Relaxed structures: CdS0.25Te0.75/Cd0.875Mg0.125Te on CdTe(001)

Each layer is strained to the substrate's lattice, and an alloy is one quasirandom cell.

A superlattice of the two layers (Cd45Mg3S6Te42), relaxed in r2SCAN:
96
Lattice="9.232 0 0 0 9.232 0 0 0 37.8263" pbc="T T T"
Cd 0.014 4.624 0.597
Cd 4.592 4.578 0.696
Cd 0.17 9.228 0.746
Cd 4.431 0.034 0.839
Te 6.954 0.02 2.207
Te 6.958 4.59 2.242
S 2.262 0.029 2.273
Te 2.263 4.601 2.284
Cd 2.276 7.088 3.689
Cd 2.146 2.165 3.767
Cd 6.941 6.937 3.801
Cd 7.104 2.285 3.873
Te 4.598 2.283 5.227
S 0.033 2.279 5.285
Te 4.581 6.945 5.343
Te 0.025 6.941 5.394
Cd 9.227 0.193 6.806
Cd 0.011 4.412 6.769
Cd 4.621 0.052 6.924
Cd 4.606 4.561 6.88
Te 2.277 0.095 8.469
Te 6.954 0.093 8.483
Te 2.278 4.518 8.46
Te 6.951 4.524 8.473
Cd 2.292 6.92 9.911
Cd 6.931 6.933 9.964
Cd 2.312 2.309 10.22
Cd 6.913 2.293 10.257
S 0.021 2.274 11.488
S 4.587 2.276 11.506
Te 0.021 6.953 11.554
Te 4.587 6.95 11.557
Cd 0.014 4.436 12.863
Cd 4.594 4.425 12.915
Cd 0.142 0.179 12.988
Cd 4.457 0.192 13.028
Te 6.936 0.106 14.446
S 2.281 0.117 14.455
Te 2.281 4.546 14.508
Te 6.943 4.519 14.478
Cd 2.294 7.121 15.779
Cd 6.923 6.943 15.918
Cd 2.167 2.162 16.052
Cd 7.083 2.292 16.212
Te 4.568 6.933 17.481
Te 0.038 6.958 17.482
S 0.05 2.277 17.555
Te 4.58 2.303 17.566
Cd 0.055 4.479 18.933
Cd 0.011 0.134 19.002
Mg 4.582 4.634 19.065
Cd 4.615 9.212 19.145
Te 6.942 4.598 20.559
Te 2.27 0.018 20.703
Te 6.97 0.015 20.679
Te 2.306 4.596 20.65
Cd 6.969 6.884 22.235
Cd 2.311 2.322 22.329
Cd 6.928 2.345 22.275
Cd 2.271 6.908 22.279
Te 4.635 2.315 23.927
Te 9.22 2.317 23.935
Te 4.631 6.918 23.855
Te 9.223 6.914 23.933
Cd 4.627 4.64 25.533
Cd 4.63 9.209 25.521
Cd 9.225 0.001 25.556
Cd 9.225 4.614 25.571
Te 2.32 4.617 27.167
Te 6.916 4.649 27.194
Te 2.322 9.228 27.168
Te 6.917 9.203 27.192
Cd 2.318 2.309 28.801
Cd 6.919 2.309 28.783
Cd 2.316 6.919 28.809
Mg 6.919 6.926 28.79
Te 4.626 2.344 30.439
Te 9.227 2.318 30.421
Te 4.656 6.881 30.408
Te 9.197 6.913 30.388
Mg 4.646 4.623 32.044
Cd 4.626 9.22 31.997
Cd 9.224 9.219 32.023
Cd 9.194 4.628 32.066
Te 2.342 4.626 33.605
Te 2.319 9.219 33.621
Te 6.884 4.624 33.715
Te 6.915 9.225 33.655
Cd 2.318 2.314 35.221
Cd 6.912 2.275 35.318
Cd 2.346 6.914 35.257
Cd 6.888 6.961 35.344
Te 0.037 2.271 36.88
Te 4.574 2.265 36.92
Te 0.035 6.967 36.876
Te 4.578 6.961 36.989
